Relaxed structures from a DFT study of these cases:
- C on O's site with added F near the interface of amorphous SiO2 on amorphous InGaZnO4 (model 2)
- C on O's site near the interface of amorphous SiO2 on amorphous InGaZnO4 (model 2)

They can include metastable forms and reference structures, such as a clean host or a free molecule. Learned potentials proposed many of the starting structures, and made any amorphous part.

A periodic cell (CFGa20In20O149Si35Zn20, charge +3), relaxed in r2SCAN:
246
Lattice="11 0 0 0 11 0 0 0 26.7144" pbc="T T T"
In 0.001 9.033 0.018
In 8.408 5.796 0.054
Zn 9.034 1.168 0.193
O 7.005 1.466 0.173
O 3.554 9.036 0.168
O 7.27 3.954 0.529
Zn 10.769 3.529 0.555
O 6.725 6.902 0.757
Zn 5.87 0.145 0.864
O 6.777 9.468 0.904
O 9.729 10.549 0.963
Ga 2.565 10.503 1.065
Zn 2.668 7.543 1.206
O 9.749 7.814 1.27
Zn 2.4 2.559 1.665
O 3.954 6.224 1.712
O 4.236 0.078 1.772
O 1.454 9.181 1.801
O 9.629 2.436 1.858
O 1.068 4.094 1.963
O 1.621 0.857 2.119
O 9.089 5.337 2.084
In 8.502 9.221 2.213
Zn 10.727 6.561 2.302
Zn 10.602 0.687 2.372
In 7.913 3.462 2.542
In 5.713 6.682 2.583
O 1.485 6.834 2.952
O 3.447 3.266 3.087
In 2.815 5.228 3.167
O 6.653 2.041 3.401
Ga 4.584 10.28 3.426
O 7.451 7.668 3.455
O 9.013 10.79 3.534
O 6.761 5.084 3.629
Ga 1.658 8.591 3.6
In 0.014 3.546 3.652
O 3.569 8.764 3.718
Ga 8.495 6.012 3.793
O 6.379 10.231 3.775
Zn 4.855 2.384 3.996
Zn 1.952 0.785 4.115
Ga 7.47 0.658 4.321
O 0.261 1.659 4.352
O 9.168 4.073 4.402
O 10.039 6.795 4.389
O 3.858 0.629 4.481
O 4.42 6.237 4.473
O 0.951 10.007 4.597
O 1.514 4.625 5.043
Zn 10.157 0.15 5.135
Zn 6.884 8.712 5.079
Ga 5.777 5.135 5.293
Ga 3.73 7.722 5.466
O 1.804 7.768 5.55
O 4.627 3.633 5.635
O 8.604 1.296 5.669
Ga 2.771 3.618 6.019
In 0.252 6.317 5.997
O 5.046 9.02 5.982
O 6.667 6.682 6.141
O 8.188 9.589 6.205
O 6.12 0.987 6.412
In 9.077 3.199 6.37
O 7.11 4.197 6.409
Ga 1.085 9.448 6.423
In 4.274 0.068 6.489
O 2.542 1.806 6.508
O 0.012 10.946 6.929
O 9.625 5.287 7.107
Zn 6.085 2.752 7.171
O 3.942 6.848 7.168
Zn 7.815 0.364 7.309
Ga 7.801 5.752 7.301
O 10.794 8.264 7.33
O 2.674 9.873 7.273
Ga 0.914 1.44 7.43
O 10.913 2.965 7.388
Zn 5.671 7.77 7.451
Ga 9.009 8.846 7.62
O 2.769 4.143 7.797
O 8.169 2.245 8.234
O 1.111 6.15 8.245
Ga 2.984 5.882 8.336
O 8.179 7.349 8.352
Zn 3.37 2.438 8.507
Zn 0.026 4.499 8.528
O 4.369 0.568 8.686
O 8.385 10.112 8.893
O 5.294 3.139 8.956
O 1.647 1.571 9.127
O 7.276 5.101 9.099
Ga 0.536 7.776 9.078
O 5.441 8.657 9.082
In 3.596 9.582 9.099
O 0.426 9.573 9.746
Ga 8.534 2.972 9.834
Ga 8.723 6.235 9.824
Ga 5.66 4.716 9.893
O 4.067 5.696 9.881
O 2.501 7.873 9.922
O 9.608 4.532 10.104
In 5.52 1.429 10.22
Zn 9.761 10.559 10.187
O 10.261 7.226 10.278
In 6.945 8.94 10.411
Ga 2.267 1.114 10.727
F 1.288 4.126 10.834
O 3.603 2.386 10.944
O 3.09 10.495 11.013
C 10.557 1.186 11.099
O 7.343 2.195 11.067
O 10.051 2.309 11.053
O 7.799 7.054 11.206
Ga 3.722 7.043 11.261
O 5.856 10.674 11.326
In 1.448 9.247 11.459
O 8.539 9.686 11.647
Ga 2.943 3.939 11.681
O 5.829 4.685 11.74
O 0.697 1.103 11.868
Zn 10.515 4.584 11.93
O 5.276 7.937 11.914
In 9.543 7.876 12.329
O 3.111 5.632 12.376
In 7.369 0.263 12.633
O 2.754 8.123 12.621
Zn 6.953 3.376 12.684
O 10.788 6.263 12.8
In 6.638 6.362 12.814
In 4.255 9.703 12.889
O 0.209 9.115 13.153
O 2.584 3.332 13.381
O 8.149 4.721 13.437
Zn 1.448 6.803 13.392
O 6.102 1.922 13.539
O 2.375 10.65 13.634
O 10.403 3.493 13.667
O 8.942 0.779 13.755
In 0.942 2.097 13.948
O 8.127 7.502 13.889
O 5.682 10.545 14.154
Si 1.117 9.906 14.3
In 3.485 4.951 14.397
O 5.293 6.15 14.445
Si 9.192 4.142 14.587
Si 5.604 1.053 14.826
O 0.136 0.107 14.854
Si 9.481 0.033 15.061
O 2.186 6.403 15.195
O 8.897 9.546 15.209
O 4.115 1.443 15.307
O 8.293 3.079 15.411
Si 8.143 8.131 15.389
O 4.02 8.227 15.516
O 1.444 8.887 15.5
O 9.822 5.119 15.727
Si 5.282 7.216 15.715
O 1.664 2.508 15.764
O 6.575 8.145 15.816
Si 2.516 7.794 16.019
O 6.615 1.209 16.08
Si 3.163 2.357 16.237
O 3.929 3.905 16.205
O 9.208 0.835 16.42
Si 8.017 1.921 16.507
O 8.905 7.343 16.545
O 5.011 6.226 16.96
Si 9.406 5.911 17.101
Si 4.662 4.734 17.481
O 2.512 7.703 17.601
O 3.154 1.902 17.754
O 5.958 3.914 17.87
O 8.228 5.138 17.888
O 8.05 2.492 18.004
O 10.578 6.203 18.162
O 0.731 0.796 18.456
Si 7.44 3.888 18.541
O 3.618 4.799 18.669
Si 1.99 1.779 18.877
Si 2.571 7.981 19.208
O 1.387 3.217 19.284
O 9.836 9.798 19.275
O 2.996 9.5 19.522
Si 10.83 0.061 19.609
Si 10.853 6.582 19.734
O 1.135 7.555 19.782
O 3.661 7.054 19.932
O 2.846 1.115 20.078
O 7.397 3.92 20.139
Si 3.781 5.47 20.156
O 9.905 1.155 20.389
O 9.674 7.449 20.439
O 0.102 5.178 20.517
Si 9.259 9.008 20.622
Si 2.527 10.621 20.607
Si 1.238 4.029 20.682
O 5.249 5.247 20.712
O 0.929 10.5 20.67
O 2.63 4.792 21.048
O 7.667 9.063 20.976
Si 6.492 4.482 21.373
Si 9.364 0.606 21.828
O 0.961 2.905 21.808
O 7.743 0.557 21.925
O 9.786 9.991 21.861
O 3.141 10.482 22.064
O 5.887 3.268 22.246
O 7.326 5.522 22.248
Si 7.207 10.028 22.231
O 5.615 9.894 22.318
O 10.022 1.527 22.978
Si 4.39 10.634 23.05
Si 0.444 2.282 23.194
O 4.87 1.132 23.392
O 9.603 4.991 23.399
O 8.828 7.418 23.374
Si 8.252 5.901 23.511
Si 5.319 2.654 23.606
O 7.795 9.732 23.727
O 1.386 1.236 24.027
O 3.972 3.402 24.183
O 0.458 3.486 24.264
O 0.933 6.021 24.267
Si 8.857 8.688 24.375
O 3.927 9.963 24.44
Si 10.768 4.911 24.486
O 6.47 2.829 24.754
O 3.198 7.379 24.796
O 10.288 9.223 24.825
O 7.538 5.649 24.913
Si 2.049 6.388 25.374
Si 4.011 8.662 25.374
O 5.582 8.282 25.45
Si 1.222 1.273 25.646
Si 3.478 3.551 25.706
O 8.171 8.185 25.8
O 2.754 4.981 25.918
O 10.237 4.938 26.047
O 10.805 1.827 26.223
O 1.546 10.808 26.249
O 2.4 2.374 26.257
Si 6.378 2.923 26.366
Si 6.74 8.234 26.537
O 1.296 7.156 26.591
O 4.771 3.202 26.681

A periodic cell (CFGa20In20O149Si35Zn20, charge +3), relaxed in r2SCAN:
246
Lattice="11 0 0 0 11 0 0 0 26.7144" pbc="T T T"
In 8.43 5.914 0.1
Zn 9.037 1.19 0.202
O 7.023 1.538 0.187
Zn 10.755 3.561 0.563
O 7.244 4.045 0.57
O 6.635 6.978 0.682
Zn 5.87 0.242 0.888
O 6.737 9.539 0.87
O 9.739 10.548 0.946
Ga 2.542 10.524 1.047
Zn 2.724 7.627 1.131
O 9.723 7.78 1.179
Zn 2.398 2.526 1.687
O 3.921 6.284 1.68
O 4.222 0.062 1.753
O 1.504 9.142 1.8
O 9.625 2.451 1.866
O 1.067 4.074 1.98
O 1.605 0.836 2.135
O 9.111 5.357 2.098
In 8.474 9.226 2.139
Zn 10.727 6.607 2.295
Zn 10.576 0.675 2.4
In 7.899 3.479 2.547
In 5.705 6.681 2.55
O 3.544 3.301 2.968
In 2.806 5.216 3.107
O 1.43 6.805 3.071
O 6.638 2.007 3.312
O 7.463 7.688 3.359
Ga 4.569 10.281 3.413
O 8.98 10.752 3.51
In 10.978 3.498 3.639
O 6.764 5.098 3.632
Ga 1.694 8.586 3.624
O 3.596 8.748 3.715
Ga 8.481 6.049 3.774
O 6.359 10.216 3.78
Zn 4.854 2.364 3.968
Zn 1.913 0.755 4.171
Ga 7.439 0.664 4.291
O 0.203 1.605 4.326
O 9.141 4.048 4.409
O 4.425 6.229 4.418
O 10.001 6.835 4.433
O 3.829 0.623 4.463
O 0.928 9.966 4.636
O 1.587 4.529 5.017
Zn 6.911 8.721 5.046
Zn 10.114 0.067 5.133
Ga 5.745 5.164 5.308
Ga 3.782 7.69 5.481
O 8.6 1.284 5.616
O 4.677 3.586 5.585
O 1.869 7.798 5.578
In 0.421 6.237 5.831
Ga 2.843 3.554 6.049
O 6.76 6.813 5.951
O 5.049 9.01 6.016
O 8.231 9.56 6.237
O 6.081 1.001 6.287
In 9.045 3.168 6.388
In 4.261 0.048 6.479
O 2.449 1.761 6.455
O 7.049 4.338 6.541
Ga 1.079 9.42 6.497
O 9.709 5.27 6.923
O 10.962 10.92 6.935
Ga 7.999 5.902 6.956
O 4.165 6.626 7.077
Zn 7.737 0.32 7.236
Zn 6.049 2.733 7.224
O 2.677 9.868 7.305
Ga 0.854 1.426 7.439
O 10.857 2.963 7.52
Zn 5.717 7.779 7.471
O 10.843 8.337 7.623
Ga 9.029 8.81 7.67
O 3.075 4.007 7.826
O 1.303 6.139 7.839
O 7.96 2.19 8.057
Ga 3.099 5.812 8.318
O 8.105 7.227 8.294
Zn 0.082 4.65 8.426
O 4.449 0.591 8.642
Zn 3.293 2.26 8.616
O 8.289 9.947 8.95
O 1.657 1.195 9.104
O 5.415 8.627 9.126
O 5.623 3.048 9.236
Ga 0.637 7.478 9.19
In 3.571 9.627 9.152
O 7.527 4.79 9.577
Ga 7.829 2.852 9.735
O 10.451 6.079 9.736
O 2.499 7.726 9.717
Ga 8.658 6.228 9.795
O 4.2 5.704 9.933
F 1.726 4.774 9.975
O 9.514 1.309 10.104
Ga 5.714 4.665 10.139
Zn 9.708 10.366 10.22
C 10.26 2.278 10.429
In 5.109 1.31 10.524
O 10.989 8.883 10.544
In 6.905 8.991 10.487
O 9.639 3.41 10.601
Ga 1.206 1.892 10.731
O 3.354 2.511 10.791
O 3.37 10.437 11.062
Ga 3.725 7.077 11.23
O 8.032 7.189 11.221
O 7.097 2.119 11.294
Ga 2.779 4.142 11.354
O 5.918 10.639 11.481
In 1.53 9.761 11.729
O 8.543 9.8 11.762
O 5.371 7.867 11.926
O 5.871 4.781 11.973
O 0.812 0.699 12.089
O 1.228 3.374 12.053
Zn 10.671 4.592 12.182
O 3.118 5.553 12.436
In 9.681 8.108 12.403
O 2.779 8.138 12.476
O 10.845 6.401 12.639
In 7.448 0.401 12.696
Zn 6.919 3.409 12.87
In 6.798 6.453 12.893
In 4.392 9.665 12.869
Zn 1.41 7.07 13.437
O 0.413 9.011 13.521
O 8.138 4.766 13.623
In 0.85 2.037 13.714
O 9.069 0.792 13.849
O 6.145 1.933 13.781
O 10.339 3.458 13.904
O 2.595 10.492 13.863
O 8.268 7.614 13.961
O 5.762 10.501 14.249
In 3.585 5.159 14.402
O 2.567 3.122 14.525
O 5.377 6.327 14.52
Si 1.291 9.923 14.592
Si 9.141 4.141 14.777
O 0.31 0.208 14.986
Si 5.716 0.948 15.004
Si 9.627 0.091 15.165
O 2.233 6.564 15.2
O 9.096 9.589 15.38
Si 8.268 8.205 15.484
O 4.272 1.364 15.62
O 8.191 3.121 15.595
Si 5.419 7.319 15.846
O 4.112 8.275 15.773
Si 3.311 2.604 15.889
O 9.844 5.105 15.882
O 6.695 8.274 15.887
O 1.563 9.031 15.902
O 6.757 1.045 16.245
O 4.184 4.026 16.183
Si 2.6 7.83 16.207
O 9.358 0.935 16.495
O 8.939 7.343 16.648
Si 8.076 1.897 16.65
O 2.246 2.292 17.014
O 5.293 6.271 17.075
Si 9.451 5.93 17.236
Si 4.845 4.792 17.535
O 2.586 7.508 17.759
O 6.054 3.888 18.01
O 8.316 5.134 18.063
O 8.132 2.456 18.152
O 0.456 0.872 18.279
O 10.652 6.242 18.259
Si 1.716 1.883 18.495
O 3.69 4.836 18.627
Si 7.538 3.86 18.681
O 1.256 3.24 19.227
O 2.891 1.11 19.309
Si 2.624 7.941 19.333
O 9.859 9.793 19.283
O 3.083 9.469 19.529
Si 10.772 0.124 19.553
Si 10.906 6.608 19.836
O 1.167 7.61 19.918
O 3.674 7.004 20.101
Si 3.822 5.407 20.164
O 7.499 3.872 20.279
Si 2.627 10.828 20.296
O 9.856 1.189 20.369
O 9.704 7.463 20.51
O 1.035 10.731 20.505
O 0.158 5.199 20.608
Si 9.294 9.026 20.644
Si 1.238 3.986 20.669
O 5.296 5.152 20.683
O 2.682 4.65 20.999
O 7.7 9.086 20.967
Si 6.506 4.426 21.442
O 3.326 0.054 21.72
Si 9.358 0.635 21.816
O 0.985 2.833 21.769
O 9.852 10.039 21.841
O 7.738 0.577 21.891
O 5.592 9.935 22.209
Si 7.186 10.057 22.189
O 5.866 3.199 22.271
O 7.246 5.506 22.347
Si 4.373 10.727 22.902
O 10.004 1.557 22.968
Si 0.441 2.281 23.178
O 9.573 5.018 23.413
O 8.78 7.444 23.367
O 4.974 1.07 23.577
Si 8.225 5.925 23.556
Si 5.34 2.635 23.67
O 7.777 9.772 23.68
O 1.365 1.237 24.029
O 3.7 9.842 24.078
O 3.961 3.36 24.195
O 0.456 3.51 24.214
O 0.919 6.032 24.263
Si 8.821 8.726 24.352
Si 10.753 4.923 24.484
O 6.494 2.926 24.784
O 3.225 7.322 24.772
O 10.265 9.238 24.791
O 7.549 5.71 24.979
Si 3.945 8.715 25.209
O 5.547 8.476 25.347
Si 2.049 6.375 25.364
Si 1.185 1.291 25.646
Si 3.464 3.535 25.718
O 8.116 8.276 25.777
O 2.726 4.959 25.913
O 10.23 4.953 26.046
O 10.775 1.873 26.202
O 2.387 2.355 26.262
O 1.47 10.823 26.259
Si 6.386 2.999 26.397
Si 6.665 8.325 26.479
O 1.312 7.172 26.576
O 4.764 3.213 26.69
In 0.004 9.04 26.687
O 3.482 9.138 26.705

A periodic cell (CFGa20In20O149Si35Zn20, charge +3), relaxed in r2SCAN:
246
Lattice="11 0 0 0 11 0 0 0 26.7144" pbc="T T T"
O 7.041 1.539 0.138
In 8.454 5.931 0.086
Zn 9.04 1.183 0.168
O 7.256 4.055 0.535
Zn 10.752 3.555 0.559
O 6.668 7.003 0.685
Zn 5.889 0.27 0.888
O 6.758 9.559 0.86
O 9.752 10.541 0.908
Ga 2.556 10.524 1.028
O 9.756 7.757 1.145
Zn 2.716 7.618 1.15
O 4.235 0.057 1.733
Zn 2.396 2.556 1.677
O 3.957 6.295 1.681
O 9.61 2.446 1.842
O 1.501 9.164 1.793
O 1.058 4.098 1.974
O 1.611 0.854 2.089
O 9.116 5.362 2.082
In 8.51 9.193 2.097
Zn 10.59 0.687 2.346
Zn 10.761 6.581 2.271
In 7.899 3.506 2.511
In 5.731 6.716 2.549
O 3.539 3.311 2.972
O 1.479 6.83 3.003
In 2.839 5.238 3.119
O 6.607 1.999 3.172
O 7.497 7.705 3.373
Ga 4.559 10.292 3.402
O 9.008 10.717 3.468
O 6.771 5.123 3.624
Ga 1.67 8.598 3.625
In 10.986 3.543 3.651
O 3.572 8.776 3.737
Ga 8.512 6.053 3.77
O 6.349 10.214 3.776
Zn 4.863 2.358 3.967
Ga 7.471 0.671 4.108
Zn 1.896 0.757 4.113
O 0.206 1.632 4.275
O 3.792 0.638 4.42
O 9.13 4.08 4.389
O 4.424 6.277 4.432
O 10.061 6.813 4.396
O 0.894 9.988 4.622
O 1.593 4.567 5.016
Zn 10.116 0.15 5.107
Zn 6.903 8.749 5.067
Ga 5.755 5.215 5.29
O 8.546 1.339 5.463
O 4.681 3.636 5.539
Ga 3.755 7.734 5.497
O 1.826 7.818 5.578
In 0.399 6.24 5.9
Ga 2.851 3.58 6.021
O 6.733 6.869 5.963
O 5.023 9.06 6.043
O 5.948 1.095 6.187
In 4.189 0.079 6.448
In 8.987 3.203 6.357
O 8.142 9.595 6.366
O 2.452 1.798 6.457
O 7.035 4.395 6.544
Ga 1.022 9.46 6.488
O 9.676 5.332 6.947
O 10.94 10.992 6.917
Zn 7.609 0.369 7.025
Ga 7.976 5.971 6.974
O 4.12 6.729 7.114
Zn 5.979 2.789 7.153
O 2.615 9.917 7.302
Ga 0.818 1.51 7.425
O 10.833 3.046 7.382
Zn 5.694 7.848 7.517
O 10.806 8.399 7.648
O 3.18 4.034 7.792
Ga 8.987 8.895 7.816
O 7.863 2.106 7.914
O 1.305 6.147 7.899
Ga 3.107 5.802 8.313
O 8.043 7.268 8.338
O 4.451 0.595 8.633
Zn 3.34 2.284 8.565
Zn 0.035 4.613 8.551
O 1.598 1.549 9.093
In 3.521 9.643 9.134
O 5.679 3.031 9.237
Ga 0.602 7.525 9.195
O 5.36 8.658 9.209
O 8.285 9.934 9.169
Ga 7.712 2.756 9.622
O 7.542 4.761 9.564
O 10.438 6.173 9.729
Ga 8.649 6.208 9.791
O 4.28 5.804 9.881
O 2.401 7.874 9.876
F 1.84 4.827 10.016
Ga 5.729 4.673 10.115
C 9.574 2.541 10.24
O 10.151 1.433 10.407
O 10.21 3.652 10.401
Zn 9.613 10.54 10.447
In 5.148 1.199 10.525
In 6.863 8.944 10.592
O 10.85 8.884 10.61
O 2.975 10.725 10.845
Ga 1.776 1.386 10.879
O 3.491 2.45 10.862
O 8.024 7.132 11.247
O 7.031 1.907 11.296
Ga 3.778 7.018 11.272
Ga 2.736 4.023 11.397
In 1.522 9.524 11.708
O 5.688 10.502 11.656
O 8.45 9.758 11.904
O 1.279 3.101 11.996
O 5.874 4.698 11.951
O 5.413 7.773 12.034
Zn 10.809 4.495 12.117
O 0.806 0.498 12.179
O 3.124 5.471 12.428
In 9.695 8.019 12.373
O 2.874 8.094 12.544
O 10.913 6.311 12.608
In 7.348 0.307 12.825
Zn 6.897 3.293 12.813
In 6.851 6.329 12.909
In 4.439 9.493 13.174
Zn 1.413 6.979 13.501
O 8.121 4.644 13.605
O 0.463 8.887 13.559
In 0.779 1.936 13.693
O 9.063 0.782 13.878
O 6.132 1.911 13.878
O 10.392 3.455 13.883
O 2.655 10.41 13.933
O 8.347 7.473 13.973
In 3.603 5.051 14.393
O 5.84 10.474 14.412
O 2.578 3.053 14.52
O 5.409 6.186 14.527
Si 1.315 9.848 14.606
Si 9.167 4.093 14.754
O 0.31 0.114 14.999
Si 5.73 0.947 15.125
Si 9.624 0.034 15.169
O 2.273 6.479 15.22
O 9.072 9.535 15.32
Si 8.307 8.126 15.465
O 8.285 3.051 15.612
O 4.257 1.299 15.7
O 4.156 8.195 15.675
O 9.833 5.104 15.844
Si 5.451 7.206 15.823
O 6.725 8.159 15.841
Si 3.292 2.552 15.903
O 1.599 8.957 15.92
O 4.186 3.959 16.208
Si 2.65 7.765 16.196
O 6.753 1.085 16.366
O 9.354 0.829 16.532
Si 8.134 1.866 16.698
O 8.994 7.345 16.676
O 2.203 2.272 17.012
O 5.294 6.211 17.083
Si 9.469 5.904 17.223
Si 4.857 4.726 17.55
O 2.705 7.479 17.751
O 6.079 3.837 18.023
O 8.309 5.134 18.038
O 8.222 2.464 18.182
O 0.45 0.849 18.285
O 10.677 6.171 18.251
Si 1.704 1.863 18.5
O 3.705 4.793 18.643
Si 7.571 3.851 18.686
O 1.259 3.223 19.233
O 2.888 1.088 19.302
Si 2.659 7.92 19.324
O 9.854 9.771 19.282
O 3.12 9.447 19.528
Si 10.778 0.091 19.557
Si 10.929 6.588 19.816
O 1.175 7.612 19.846
O 3.663 6.968 20.132
Si 3.838 5.374 20.177
O 7.538 3.881 20.283
Si 2.64 10.803 20.289
O 9.879 1.164 20.378
O 9.724 7.438 20.492
O 1.048 10.681 20.492
O 0.206 5.202 20.619
Si 9.3 8.997 20.642
Si 1.259 3.965 20.676
O 5.325 5.149 20.668
O 2.716 4.596 21.017
O 7.706 9.053 20.968
Si 6.53 4.424 21.437
O 3.332 0.041 21.714
Si 9.367 0.608 21.817
O 0.978 2.811 21.765
O 9.859 10.011 21.839
O 7.746 0.555 21.868
O 5.876 3.191 22.246
O 5.596 9.919 22.202
Si 7.191 10.039 22.179
O 7.254 5.506 22.349
Si 4.382 10.719 22.896
O 10.004 1.531 22.975
Si 0.438 2.265 23.177
O 9.586 5.024 23.406
O 8.795 7.449 23.353
O 4.989 1.066 23.559
Si 5.349 2.632 23.647
Si 8.239 5.932 23.55
O 7.785 9.773 23.672
O 1.375 1.23 24.021
O 3.711 9.844 24.08
O 3.969 3.354 24.175
O 0.455 3.5 24.205
O 0.94 6.021 24.253
Si 8.836 8.732 24.339
Si 10.767 4.92 24.476
O 6.506 2.941 24.752
O 3.244 7.319 24.757
O 10.284 9.239 24.77
O 7.563 5.726 24.973
Si 3.955 8.711 25.207
O 5.559 8.481 25.345
Si 2.07 6.371 25.353
Si 1.202 1.289 25.637
Si 3.48 3.53 25.701
O 8.133 8.29 25.767
O 2.749 4.957 25.904
O 10.245 4.952 26.037
O 10.791 1.867 26.197
O 2.4 2.357 26.249
O 1.491 10.817 26.236
Si 6.403 3.004 26.365
Si 6.682 8.343 26.471
O 1.331 7.17 26.561
O 4.782 3.206 26.667
In 0.033 9.04 26.662
O 3.486 9.123 26.704

A periodic cell (CFGa20In20O149Si35Zn20, charge +3), relaxed in r2SCAN:
246
Lattice="11 0 0 0 11 0 0 0 26.7144" pbc="T T T"
In 8.422 5.921 0.088
Zn 9.001 1.182 0.176
O 6.991 1.542 0.174
Zn 10.73 3.544 0.541
O 7.203 4.056 0.559
O 6.629 6.994 0.669
Zn 5.836 0.243 0.867
O 6.716 9.546 0.855
O 9.707 10.54 0.926
Ga 2.512 10.525 1.02
Zn 2.692 7.634 1.118
O 9.699 7.763 1.148
O 4.191 0.05 1.734
Zn 2.365 2.531 1.686
O 3.905 6.297 1.666
O 9.588 2.44 1.841
O 1.468 9.152 1.779
O 1.032 4.077 1.96
O 1.574 0.836 2.111
O 9.081 5.354 2.082
In 8.455 9.205 2.113
Zn 10.705 6.591 2.274
Zn 10.549 0.671 2.37
In 7.868 3.485 2.519
In 5.686 6.697 2.531
O 3.502 3.305 2.979
O 1.419 6.818 3.013
In 2.782 5.229 3.092
O 6.598 2.006 3.262
O 7.438 7.698 3.364
Ga 4.526 10.287 3.404
O 8.967 10.717 3.505
In 10.942 3.511 3.621
O 6.73 5.11 3.616
Ga 1.636 8.589 3.606
O 3.535 8.767 3.72
Ga 8.454 6.048 3.758
O 6.318 10.217 3.774
Zn 4.828 2.363 3.97
Zn 1.866 0.742 4.142
Ga 7.434 0.659 4.195
O 0.164 1.609 4.292
O 3.776 0.636 4.431
O 9.091 4.034 4.377
O 4.391 6.253 4.412
O 9.99 6.815 4.392
O 0.866 9.962 4.627
O 1.519 4.533 4.984
Zn 10.104 0.112 5.138
Zn 6.859 8.736 5.056
Ga 5.712 5.184 5.283
Ga 3.723 7.713 5.471
O 8.537 1.279 5.567
O 4.623 3.616 5.566
O 1.798 7.776 5.567
In 0.348 6.224 5.864
Ga 2.776 3.545 5.993
O 6.72 6.828 5.964
O 4.991 9.033 6.01
O 5.966 1.06 6.262
In 8.983 3.166 6.356
O 8.074 9.557 6.381
In 4.171 0.072 6.459
O 2.405 1.756 6.459
O 7.01 4.348 6.515
Ga 1.006 9.388 6.485
O 9.665 5.244 6.889
Ga 7.971 5.909 6.952
O 10.926 10.905 6.962
Zn 7.611 0.338 7.14
O 4.086 6.698 7.085
Zn 5.954 2.782 7.185
O 2.599 9.882 7.27
Ga 0.834 1.399 7.496
O 10.776 2.901 7.489
Zn 5.683 7.797 7.462
O 10.737 8.258 7.549
O 2.948 4.045 7.754
Ga 8.957 8.819 7.783
O 1.269 6.071 7.888
O 7.839 2.147 8.022
Ga 3.086 5.795 8.308
O 8.076 7.163 8.354
Zn 0.174 4.478 8.467
O 4.357 0.526 8.629
Zn 3.301 2.353 8.601
O 5.259 3.079 9.103
Ga 0.464 7.349 9.12
O 5.407 8.63 9.13
In 3.537 9.532 9.083
O 1.632 1.467 9.168
O 8.326 9.875 9.15
O 7.488 4.649 9.507
Ga 7.997 2.787 9.692
O 10.418 5.828 9.704
O 2.19 7.929 9.716
O 4.289 5.863 9.83
Ga 8.641 6.077 9.799
Ga 5.661 4.61 10.053
O 9.442 1.344 10.248
F 1.904 4.528 10.154
In 5.234 1.253 10.368
O 10.651 8.515 10.532
In 6.909 8.866 10.522
Zn 9.723 10.344 10.477
Ga 1.931 1.066 10.921
O 9.47 3.358 10.997
O 3.06 10.431 10.963
O 7.03 2.069 11.166
C 9.756 2.104 11.218
O 3.497 2.183 11.159
O 8.032 7.011 11.251
O 5.772 10.528 11.446
Ga 3.94 6.744 11.451
In 1.46 9.114 11.455
O 0.504 0.044 11.615
Ga 2.633 3.724 11.687
O 5.851 4.754 11.887
O 8.44 9.662 11.923
O 1.11 2.801 12.033
O 5.458 7.774 12
Zn 10.758 4.383 12.315
In 9.658 7.893 12.425
O 3.151 5.297 12.459
O 2.885 7.906 12.472
O 10.922 6.209 12.629
In 7.281 0.21 12.764
Zn 6.817 3.32 12.786
In 4.298 9.611 12.822
In 6.847 6.325 12.951
In 10.782 1.485 13.107
O 0.46 8.776 13.45
Zn 1.405 6.885 13.544
O 7.983 4.611 13.739
O 2.557 10.409 13.72
O 6.208 1.829 13.789
O 8.963 0.581 13.96
O 10.252 3.345 13.963
O 8.347 7.401 14.046
O 5.703 10.433 14.219
O 2.809 3.234 14.411
In 3.656 5.112 14.481
O 5.383 6.31 14.524
Si 1.285 9.811 14.458
O 0.218 0.029 14.839
Si 9.069 4.025 14.841
Si 5.679 0.872 15.014
O 2.273 6.517 15.254
Si 9.605 10.874 15.276
O 9.173 9.357 15.47
O 4.243 1.306 15.59
Si 8.269 8.024 15.552
O 8.217 2.978 15.724
Si 3.338 2.616 15.802
O 4.127 8.261 15.777
O 6.694 8.264 15.837
O 1.58 9.002 15.823
O 9.804 5.045 15.879
Si 5.425 7.298 15.853
Si 2.615 7.826 16.211
O 6.725 0.903 16.252
O 4.31 3.948 16.253
O 9.309 0.728 16.583
Si 8.041 1.728 16.728
O 8.755 7.149 16.791
O 2.252 2.335 16.932
O 5.338 6.248 17.079
Si 9.481 5.796 17.294
Si 4.913 4.758 17.567
O 2.594 7.547 17.767
O 6.141 3.914 18.087
O 0.477 0.905 18.229
O 8.036 2.239 18.246
O 8.539 4.873 18.208
O 10.717 6.254 18.221
Si 1.75 1.914 18.415
O 3.732 4.84 18.631
Si 7.59 3.703 18.774
O 2.919 1.121 19.233
O 1.297 3.252 19.195
O 9.892 9.818 19.239
Si 2.656 7.957 19.345
Si 10.801 0.156 19.506
O 3.12 9.484 19.537
Si 10.941 6.617 19.809
O 1.2 7.619 19.93
O 3.711 7.014 20.099
Si 3.854 5.415 20.161
O 9.88 1.21 20.33
Si 2.656 10.866 20.254
O 7.509 3.741 20.369
O 9.726 7.479 20.457
O 1.062 10.767 20.46
Si 1.267 3.993 20.639
O 0.181 5.204 20.58
Si 9.318 9.044 20.593
O 5.329 5.145 20.673
O 7.721 9.103 20.915
O 2.703 4.665 20.991
Si 6.494 4.38 21.463
O 3.346 0.109 21.684
O 1.004 2.844 21.745
O 7.754 0.589 21.844
Si 9.374 0.647 21.771
O 9.871 10.053 21.796
Si 7.197 10.07 22.137
O 5.6 9.958 22.162
O 5.791 3.181 22.279
O 7.228 5.467 22.362
O 10.012 1.568 22.929
Si 4.373 10.727 22.869
Si 0.449 2.288 23.147
O 8.758 7.435 23.344
O 9.562 5.012 23.405
O 4.961 1.045 23.608
Si 8.214 5.916 23.55
O 7.779 9.777 23.63
Si 5.292 2.617 23.681
O 1.357 1.239 24.011
O 3.686 9.809 24.014
O 3.909 3.333 24.201
O 0.456 3.51 24.195
O 0.904 6.032 24.247
Si 8.804 8.726 24.318
Si 10.744 4.918 24.47
O 6.451 2.941 24.782
O 3.216 7.307 24.759
O 10.251 9.229 24.76
O 7.541 5.716 24.977
Si 3.923 8.711 25.177
O 5.525 8.484 25.332
Si 2.031 6.373 25.351
Si 1.152 1.289 25.623
Si 3.423 3.527 25.722
O 8.094 8.299 25.748
O 2.697 4.957 25.915
O 10.22 4.947 26.033
O 10.734 1.864 26.17
O 1.434 10.822 26.237
O 2.343 2.353 26.265
Si 6.347 3.003 26.394
Si 6.648 8.336 26.457
O 1.29 7.178 26.555
O 4.724 3.206 26.694
In 10.98 9.037 26.658
O 3.447 9.145 26.668
